Relaxed structures from a DFT study of Au on Rh's site at the 1/2⟨110⟩ 60° dislocation in Rh (Fm-3m)

They can include metastable forms and reference structures, such as a clean host or a free molecule. Learned potentials proposed many of the starting structures, and made any amorphous part.

The defect in the dipole's cell (AuRh629), relaxed in PBEsol with the first 417 atoms held:
630
Lattice="40.6923 0 -0.6684 1.2043 26.2167 0.6924 0 0 8.0214" pbc="T T T"
Rh 19.523 1.009 -0.283
Rh 39.639 9.877 -0.299
Rh 29.058 0.848 -0.168
Rh 24.29 0.858 -0.246
Rh 25.884 3.016 -0.175
Rh 21.156 3.115 -0.21
Rh 22.783 5.244 -0.15
Rh 38.204 7.618 -0.202
Rh 35.098 9.699 -0.171
Rh 36.579 11.949 -0.233
Rh 33.828 0.95 -0.06
Rh 30.61 3.037 -0.112
Rh 35.337 3.162 -0.056
Rh 27.461 5.187 -0.125
Rh 32.133 5.243 -0.098
Rh 36.815 5.379 -0.078
Rh 33.62 7.463 -0.122
Rh 38.6 1.124 0.007
Rh 40.088 3.338 0.003
Rh 2.021 7.829 0.24
Rh 33.509 24.956 0.602
Rh 0.868 5.543 0.703
Rh 35.343 20.712 0.672
Rh 36.815 22.917 0.705
Rh 38.303 25.131 0.701
Rh 2.701 1.299 0.774
Rh 40.088 20.876 0.786
Rh 41.566 23.092 0.764
Rh 7.524 1.367 0.937
Rh 4.237 3.482 0.891
Rh 40.325 14.306 0.942
Rh 38.699 18.637 0.91
Rh 17.13 1.117 1.041
Rh 12.33 1.321 1.006
Rh 9.119 3.534 1.036
Rh 40.47 7.722 1.049
Rh 38.845 12.043 1.031
Rh 37.264 16.377 1.008
Rh 26.672 0.838 1.121
Rh 21.91 0.917 1.071
Rh 23.523 3.05 1.142
Rh 18.78 3.206 1.115
Rh 13.991 3.427 1.091
Rh 5.761 5.64 1.101
Rh 37.373 9.78 1.11
Rh 35.793 14.118 1.095
Rh 31.446 0.884 1.229
Rh 28.246 3.013 1.191
Rh 25.124 5.201 1.198
Rh 29.797 5.202 1.227
Rh 20.435 5.313 1.179
Rh 34.471 5.305 1.249
Rh 15.682 5.508 1.171
Rh 10.679 5.668 1.161
Rh 31.317 7.41 1.23
Rh 35.918 7.533 1.186
Rh 13.092 7.872 1.235
Rh 32.817 9.634 1.207
Rh 34.31 11.87 1.167
Rh 36.211 1.033 1.312
Rh 32.972 3.09 1.255
Rh 37.709 3.246 1.306
Rh 39.172 5.462 1.281
Rh 8.712 7.89 1.279
Rh 14.644 9.988 1.295
Rh 10.167 10.113 1.344
Rh 4.257 7.856 1.431
Rh 5.706 10.07 1.444
Rh 7.198 12.293 1.428
Rh 11.697 12.292 1.371
Rh 8.709 14.504 1.432
Rh 2.382 25.305 1.436
Rh 2.685 12.212 1.54
Rh 4.172 14.444 1.496
Rh 1.112 16.556 1.548
Rh 5.676 16.668 1.478
Rh 10.244 16.691 1.451
Rh 2.59 18.792 1.498
Rh 7.199 18.879 1.478
Rh 11.812 18.861 1.483
Rh 4.077 21.012 1.474
Rh 13.427 21.012 1.526
Rh 8.749 21.069 1.501
Rh 5.6 23.218 1.488
Rh 7.151 25.407 1.544
Rh 1.209 9.975 1.613
Rh 15.054 23.141 1.586
Rh 10.326 23.24 1.551
Rh 11.919 25.398 1.622
Rh 16.687 25.248 1.658
Rh 31.1 24.913 1.846
Rh 34.413 22.821 1.972
Rh 35.906 25.035 1.999
Rh 0.304 1.219 2.051
Rh 1.797 3.434 2.077
Rh 37.731 20.793 2.1
Rh 39.194 23.009 2.075
Rh 40.692 25.222 2.07
Rh 5.11 1.342 2.204
Rh 40.986 18.722 2.196
Rh 9.931 1.367 2.315
Rh 6.673 3.512 2.323
Rh 3.327 5.594 2.303
Rh 41.111 12.137 2.288
Rh 39.531 16.474 2.272
Rh 36.434 18.532 2.334
Rh 24.29 0.858 2.428
Rh 19.523 1.009 2.391
Rh 14.732 1.227 2.363
Rh 16.392 3.313 2.441
Rh 11.568 3.517 2.406
Rh 39.639 9.877 2.374
Rh 36.579 11.949 2.441
Rh 38.059 14.212 2.351
Rh 35.003 16.28 2.438
Rh 29.058 0.848 2.506
Rh 25.884 3.016 2.499
Rh 21.156 3.115 2.464
Rh 22.783 5.244 2.524
Rh 27.461 5.187 2.549
Rh 18.073 5.403 2.511
Rh 13.223 5.612 2.504
Rh 8.193 5.663 2.482
Rh 38.204 7.618 2.472
Rh 35.098 9.699 2.502
Rh 33.828 0.95 2.613
Rh 30.61 3.037 2.562
Rh 35.337 3.162 2.617
Rh 32.133 5.243 2.576
Rh 36.815 5.379 2.596
Rh 33.62 7.463 2.552
Rh 15.296 7.746 2.563
Rh 10.905 7.923 2.589
Rh 38.6 1.124 2.681
Rh 40.088 3.338 2.677
Rh 6.492 7.859 2.666
Rh 7.936 10.096 2.723
Rh 12.404 10.082 2.652
Rh 9.446 12.31 2.731
Rh 4.946 12.263 2.812
Rh 6.442 14.485 2.795
Rh 10.978 14.492 2.751
Rh 3.393 16.621 2.843
Rh 7.96 16.694 2.798
Rh 12.528 16.655 2.783
Rh 4.893 18.845 2.82
Rh 9.506 18.885 2.816
Rh 1.739 20.95 2.801
Rh 6.413 21.054 2.822
Rh 3.238 23.165 2.794
Rh 4.764 25.371 2.82
Rh 2.021 7.829 2.913
Rh 3.464 10.04 2.855
Rh 1.901 14.385 2.884
Rh 11.086 21.055 2.852
Rh 7.963 23.243 2.859
Rh 12.687 23.206 2.908
Rh 9.538 25.418 2.928
Rh 14.3 25.339 2.979
Rh 35.343 20.712 3.346
Rh 33.509 24.956 3.276
Rh 2.701 1.299 3.447
Rh 0.868 5.543 3.376
Rh 36.815 22.917 3.379
Rh 41.566 23.092 3.438
Rh 38.303 25.131 3.375
Rh 40.088 20.876 3.459
Rh 7.524 1.367 3.611
Rh 4.237 3.482 3.565
Rh 40.325 14.306 3.616
Rh 38.699 18.637 3.584
Rh 21.91 0.917 3.744
Rh 17.13 1.117 3.714
Rh 12.33 1.321 3.679
Rh 9.119 3.534 3.71
Rh 40.47 7.722 3.722
Rh 38.845 12.043 3.705
Rh 37.264 16.377 3.682
Rh 26.672 0.838 3.795
Rh 23.523 3.05 3.816
Rh 18.78 3.206 3.788
Rh 13.991 3.427 3.765
Rh 15.682 5.508 3.845
Rh 5.761 5.64 3.775
Rh 10.679 5.668 3.835
Rh 37.373 9.78 3.784
Rh 34.31 11.87 3.84
Rh 35.793 14.118 3.769
Rh 31.446 0.884 3.903
Rh 28.247 3.013 3.864
Rh 32.972 3.09 3.929
Rh 25.124 5.201 3.871
Rh 29.797 5.202 3.901
Rh 20.435 5.313 3.852
Rh 34.471 5.305 3.923
Rh 31.317 7.41 3.904
Rh 35.918 7.533 3.86
Rh 13.092 7.872 3.909
Rh 32.817 9.634 3.881
Rh 36.211 1.033 3.985
Rh 37.709 3.246 3.98
Rh 39.172 5.462 3.955
Rh 8.712 7.89 3.953
Rh 14.644 9.988 3.969
Rh 10.167 10.113 4.018
Rh 11.697 12.292 4.044
Rh 4.257 7.856 4.105
Rh 5.706 10.07 4.117
Rh 7.198 12.293 4.102
Rh 8.709 14.504 4.106
Rh 10.244 16.691 4.125
Rh 4.077 21.012 4.148
Rh 2.382 25.305 4.11
Rh 2.685 12.212 4.213
Rh 4.172 14.444 4.17
Rh 1.112 16.556 4.222
Rh 5.676 16.668 4.152
Rh 2.59 18.792 4.172
Rh 7.199 18.879 4.152
Rh 11.812 18.861 4.156
Rh 13.427 21.012 4.2
Rh 8.749 21.069 4.175
Rh 5.6 23.218 4.161
Rh 10.326 23.24 4.225
Rh 7.151 25.407 4.217
Rh 1.209 9.975 4.286
Rh 15.054 23.141 4.26
Rh 16.687 25.248 4.332
Rh 11.919 25.398 4.295
Rh 31.1 24.913 4.519
Rh 34.413 22.821 4.646
Rh 0.304 1.219 4.725
Rh 39.194 23.009 4.749
Rh 35.906 25.035 4.672
Rh 40.692 25.222 4.744
Rh 1.797 3.434 4.751
Rh 37.731 20.793 4.774
Rh 5.11 1.342 4.877
Rh 39.531 16.474 4.946
Rh 40.986 18.722 4.87
Rh 14.732 1.227 5.036
Rh 9.931 1.367 4.989
Rh 6.672 3.512 4.996
Rh 3.327 5.594 4.977
Rh 39.639 9.877 5.048
Rh 41.111 12.137 4.962
Rh 38.059 14.212 5.025
Rh 36.434 18.532 5.008
Rh 24.29 0.858 5.102
Rh 19.523 1.009 5.065
Rh 21.156 3.115 5.138
Rh 16.392 3.313 5.115
Rh 11.568 3.517 5.079
Rh 38.204 7.618 5.146
Rh 36.579 11.949 5.114
Rh 35.003 16.28 5.112
Rh 29.058 0.848 5.18
Rh 25.884 3.016 5.173
Rh 30.61 3.037 5.236
Rh 22.783 5.244 5.198
Rh 27.461 5.187 5.223
Rh 32.133 5.243 5.25
Rh 18.073 5.403 5.184
Rh 13.223 5.612 5.177
Rh 8.193 5.663 5.156
Rh 33.62 7.463 5.226
Rh 15.296 7.746 5.237
Rh 35.098 9.699 5.176
Rh 33.828 0.95 5.287
Rh 35.337 3.162 5.291
Rh 40.088 3.338 5.35
Rh 36.815 5.379 5.27
Rh 6.492 7.859 5.34
Rh 10.905 7.923 5.263
Rh 12.404 10.082 5.325
Rh 38.6 1.124 5.354
Rh 7.936 10.096 5.397
Rh 9.446 12.31 5.404
Rh 10.978 14.492 5.425
Rh 3.464 10.04 5.529
Rh 4.946 12.263 5.486
Rh 6.442 14.485 5.469
Rh 3.393 16.621 5.517
Rh 7.96 16.694 5.472
Rh 12.528 16.655 5.456
Rh 4.893 18.845 5.494
Rh 9.506 18.885 5.49
Rh 1.739 20.95 5.475
Rh 6.413 21.054 5.496
Rh 11.086 21.055 5.526
Rh 3.238 23.165 5.468
Rh 7.963 23.243 5.533
Rh 4.764 25.371 5.494
Rh 2.021 7.829 5.587
Rh 1.901 14.385 5.557
Rh 12.687 23.206 5.582
Rh 9.538 25.418 5.602
Rh 14.3 25.339 5.653
Rh 33.509 24.956 5.95
Rh 0.868 5.543 6.05
Rh 35.343 20.712 6.02
Rh 38.303 25.131 6.049
Rh 2.701 1.299 6.121
Rh 40.088 20.876 6.133
Rh 36.815 22.917 6.052
Rh 41.566 23.092 6.112
Rh 4.237 3.482 6.239
Rh 7.524 1.367 6.284
Rh 40.325 14.306 6.29
Rh 38.699 18.637 6.258
Rh 21.91 0.917 6.418
Rh 17.13 1.117 6.388
Rh 12.33 1.321 6.353
Rh 13.991 3.427 6.438
Rh 9.119 3.534 6.383
Rh 5.761 5.64 6.449
Rh 40.47 7.722 6.396
Rh 38.845 12.043 6.378
Rh 35.793 14.118 6.442
Rh 37.264 16.377 6.356
Rh 26.672 0.838 6.469
Rh 23.523 3.05 6.489
Rh 28.247 3.013 6.538
Rh 18.78 3.206 6.462
Rh 25.124 5.201 6.545
Rh 20.435 5.313 6.526
Rh 15.682 5.508 6.518
Rh 10.679 5.668 6.509
Rh 35.918 7.533 6.533
Rh 37.373 9.78 6.457
Rh 34.31 11.87 6.514
Rh 31.446 0.884 6.576
Rh 32.972 3.09 6.603
Rh 29.797 5.202 6.575
Rh 34.471 5.305 6.596
Rh 39.172 5.462 6.629
Rh 31.317 7.41 6.577
Rh 8.712 7.89 6.627
Rh 13.092 7.872 6.583
Rh 32.817 9.634 6.554
Rh 14.644 9.988 6.643
Rh 36.211 1.033 6.659
Rh 37.709 3.246 6.654
Rh 10.167 10.113 6.691
Rh 11.697 12.292 6.718
Rh 4.257 7.856 6.778
Rh 5.706 10.071 6.791
Rh 7.198 12.293 6.775
Rh 4.172 14.444 6.843
Rh 8.709 14.504 6.78
Rh 5.676 16.668 6.826
Rh 10.244 16.691 6.799
Rh 2.59 18.792 6.846
Rh 7.199 18.879 6.826
Rh 11.812 18.861 6.83
Rh 4.077 21.012 6.821
Rh 8.749 21.069 6.848
Rh 5.6 23.218 6.835
Rh 2.382 25.305 6.784
Rh 2.685 12.212 6.887
Rh 1.112 16.556 6.895
Rh 13.427 21.012 6.874
Rh 15.054 23.141 6.934
Rh 10.326 23.24 6.898
Rh 7.151 25.407 6.891
Rh 1.209 9.975 6.96
Rh 16.687 25.248 7.006
Rh 11.919 25.398 6.969
Rh 31.1 24.913 7.193
Rh 34.413 22.821 7.319
Rh 35.906 25.035 7.346
Rh 0.304 1.219 7.398
Rh 1.797 3.434 7.424
Rh 37.731 20.793 7.447
Rh 39.194 23.009 7.422
Rh 40.692 25.222 7.417
Rh 40.986 18.722 7.544
Rh 5.11 1.342 7.551
Rh 41.111 12.137 7.635
Rh 39.531 16.474 7.62
Rh 14.732 1.227 7.71
Rh 9.931 1.367 7.662
Rh 6.672 3.512 7.67
Rh 3.327 5.594 7.651
Rh 38.059 14.212 7.698
Rh 36.434 18.532 7.681
Rh 16.392 3.313 7.788
Rh 11.568 3.517 7.753
Rh 8.193 5.663 7.829
Rh 35.003 16.28 7.785
Rh 18.073 5.403 7.858
Rh 13.223 5.612 7.851
Rh 15.296 7.746 7.911
Rh 10.905 7.924 7.936
Rh 6.492 7.859 8.014
Rh 12.404 10.082 7.999
Rh 7.936 10.096 8.07
Rh 9.446 12.31 8.078
Rh 6.442 14.485 8.143
Rh 10.978 14.492 8.1
Rh 7.96 16.694 8.146
Rh 12.528 16.655 8.131
Rh 1.739 20.95 8.149
Rh 3.238 23.165 8.142
Rh 3.464 10.04 8.202
Rh 4.946 12.263 8.16
Rh 1.901 14.385 8.232
Rh 3.393 16.621 8.191
Rh 4.893 18.845 8.168
Rh 9.506 18.885 8.164
Rh 6.413 21.054 8.171
Rh 11.086 21.055 8.2
Rh 7.963 23.243 8.207
Rh 4.764 25.371 8.168
Rh 12.687 23.206 8.256
Rh 14.3 25.339 8.327
Rh 9.538 25.418 8.276
Rh 33.528 14.041 -0.163
Rh 24.399 7.392 -0.108
Rh 29.013 7.375 -0.103
Rh 19.805 7.523 -0.114
Rh 25.969 9.557 -0.077
Rh 30.536 9.585 -0.103
Rh 21.405 9.66 -0.067
Rh 27.506 11.747 -0.059
Rh 32.04 11.81 -0.12
Rh 29.019 13.958 -0.053
Rh 22.964 11.798 -0.027
Rh 24.525 13.923 0.018
Rh 26.076 16.143 0.051
Rh 21.541 16.28 0.11
Rh 27.512 18.362 0.103
Rh 23.121 18.429 0.169
Rh 25.528 20.602 0.228
Rh 30.449 20.614 0.276
Rh 27.094 22.724 0.344
Rh 22.214 22.839 0.289
Rh 23.879 24.938 0.373
Rh 28.687 24.89 0.44
Rh 31.972 22.773 0.484
Rh 34.192 18.426 1.139
Rh 22.096 7.445 1.226
Rh 26.706 7.368 1.233
Rh 17.535 7.624 1.223
Rh 31.27 13.99 1.237
Rh 32.751 16.213 1.195
Rh 23.684 9.593 1.266
Rh 28.253 9.557 1.25
Rh 19.139 9.756 1.274
Rh 25.237 11.753 1.296
Rh 29.772 11.767 1.253
Rh 20.701 11.894 1.319
Rh 16.198 12.118 1.34
Rh 26.772 13.939 1.319
Rh 28.286 16.155 1.327
Rh 22.265 14.034 1.354
Rh 17.764 14.253 1.383
Rh 13.247 14.443 1.403
Rh 23.808 16.181 1.434
Rh 19.32 16.39 1.434
Rh 14.803 16.59 1.443
Rh 29.726 18.396 1.388
Rh 25.317 18.332 1.463
Rh 20.911 18.516 1.496
Rh 16.403 18.732 1.491
Rh 18.135 20.855 1.542
Rh 28.015 20.592 1.572
Rh 22.975 20.659 1.554
Rh 24.64 22.743 1.649
Rh 19.815 22.947 1.612
Rh 32.883 20.66 1.745
Rh 29.537 22.743 1.729
Rh 26.279 24.889 1.737
Rh 21.475 25.035 1.688
Rh 33.528 14.042 2.511
Rh 24.4 7.392 2.566
Rh 29.012 7.375 2.571
Rh 19.805 7.524 2.56
Rh 25.967 9.564 2.597
Rh 30.535 9.585 2.571
Rh 21.405 9.665 2.606
Rh 16.886 9.868 2.619
Rh 27.508 11.745 2.615
Rh 22.965 11.808 2.645
Rh 32.04 11.81 2.553
Rh 29.022 13.956 2.621
Rh 30.508 16.183 2.608
Rh 31.958 18.397 2.622
Rh 18.446 12.002 2.666
Rh 13.949 12.223 2.691
Rh 24.52 13.957 2.675
Rh 20.014 14.136 2.708
Rh 15.51 14.361 2.73
Rh 26.057 16.138 2.706
Rh 21.563 16.273 2.76
Rh 17.073 16.499 2.776
Rh 23.124 18.399 2.824
Rh 27.507 18.365 2.777
Rh 18.671 18.636 2.831
Rh 14.114 18.808 2.824
Rh 25.521 20.588 2.896
Rh 30.449 20.614 2.95
Rh 20.522 20.755 2.884
Rh 15.774 20.943 2.873
Rh 17.428 23.051 2.937
Rh 27.089 22.72 3.018
Rh 22.217 22.836 2.962
Rh 23.878 24.938 3.046
Rh 19.079 25.141 3.01
Rh 28.685 24.888 3.114
Rh 31.973 22.773 3.158
Rh 34.192 18.426 3.812
Rh 22.096 7.446 3.899
Rh 26.706 7.367 3.907
Rh 17.535 7.624 3.897
Rh 23.683 9.593 3.938
Rh 28.253 9.557 3.924
Rh 19.138 9.756 3.947
Rh 29.772 11.768 3.928
Rh 31.27 13.99 3.911
Rh 32.751 16.213 3.87
Rh 25.237 11.752 3.968
Rh 20.7 11.893 3.991
Rh 16.198 12.117 4.014
Rh 26.774 13.937 3.987
Rh 22.264 14.031 4.033
Rh 23.814 16.168 4.04
Rh 28.286 16.155 4.001
Rh 17.763 14.253 4.057
Rh 13.247 14.442 4.077
Rh 19.32 16.39 4.107
Rh 14.803 16.589 4.117
Rh 25.315 18.329 4.147
Rh 29.725 18.396 4.061
Rh 20.913 18.516 4.163
Rh 16.403 18.732 4.165
Rh 28.016 20.591 4.247
Rh 22.972 20.66 4.227
Rh 18.134 20.855 4.216
Rh 24.638 22.743 4.322
Rh 19.815 22.947 4.286
Rh 32.883 20.661 4.418
Rh 29.537 22.743 4.402
Rh 26.278 24.889 4.41
Rh 21.475 25.034 4.363
Rh 24.399 7.392 5.24
Rh 29.013 7.375 5.245
Rh 19.804 7.523 5.234
Rh 30.536 9.585 5.245
Rh 32.04 11.81 5.227
Rh 33.528 14.041 5.185
Rh 25.968 9.558 5.27
Rh 21.404 9.66 5.279
Rh 16.886 9.867 5.293
Rh 27.505 11.746 5.29
Rh 22.964 11.799 5.316
Rh 18.445 12.001 5.339
Rh 24.527 13.921 5.328
Rh 29.018 13.957 5.296
Rh 30.512 16.182 5.281
Rh 31.958 18.399 5.295
Rh 13.949 12.223 5.364
Rh 20.011 14.137 5.381
Rh 15.51 14.36 5.404
Rh 26.077 16.134 5.358
Rh 21.54 16.273 5.411
Rh 27.509 18.36 5.449
Rh 17.069 16.5 5.45
Rh 23.126 18.43 5.483
Rh 18.675 18.635 5.505
Rh 14.113 18.808 5.498
Rh 15.773 20.943 5.546
Rh 25.533 20.604 5.563
Rh 30.449 20.614 5.623
Rh 20.523 20.752 5.558
Rh 22.213 22.839 5.637
Rh 17.428 23.051 5.611
Rh 27.095 22.725 5.692
Rh 23.878 24.938 5.72
Rh 19.078 25.141 5.684
Rh 31.972 22.773 5.831
Rh 28.686 24.89 5.787
Rh 32.75 16.214 6.544
Rh 34.192 18.426 6.486
Rh 22.096 7.445 6.573
Rh 26.706 7.369 6.581
Rh 17.533 7.621 6.57
Rh 23.684 9.593 6.613
Rh 28.252 9.558 6.598
Rh 19.14 9.758 6.622
Rh 25.236 11.751 6.643
Rh 29.772 11.767 6.601
Rh 31.269 13.99 6.585
Rh 20.699 11.89 6.666
Rh 16.198 12.117 6.688
Rh 26.766 13.944 6.667
Rh 22.247 13.988 6.702
Rh 17.764 14.254 6.731
Au 23.804 16.163 6.747
Rh 28.283 16.157 6.676
Rh 29.725 18.396 6.735
Rh 13.247 14.443 6.75
Rh 19.322 16.389 6.781
Rh 14.805 16.589 6.791
Rh 25.316 18.379 6.821
Rh 20.92 18.508 6.838
Rh 16.404 18.732 6.839
Rh 28.016 20.592 6.92
Rh 22.984 20.661 6.9
Rh 18.134 20.855 6.89
Rh 24.642 22.747 6.996
Rh 19.815 22.946 6.96
Rh 21.476 25.033 7.036
Rh 32.883 20.661 7.092
Rh 29.538 22.744 7.076
Rh 26.28 24.89 7.084
Rh 16.886 9.867 7.966
Rh 18.446 12.001 8.014
Rh 13.949 12.223 8.038
Rh 30.513 16.182 7.955
Rh 31.958 18.399 7.97
Rh 20.013 14.139 8.056
Rh 15.51 14.36 8.078
Rh 17.069 16.5 8.125
Rh 18.675 18.635 8.177
Rh 14.113 18.808 8.172
Rh 20.524 20.752 8.231
Rh 15.773 20.943 8.22
Rh 17.428 23.051 8.284
Rh 19.078 25.141 8.358
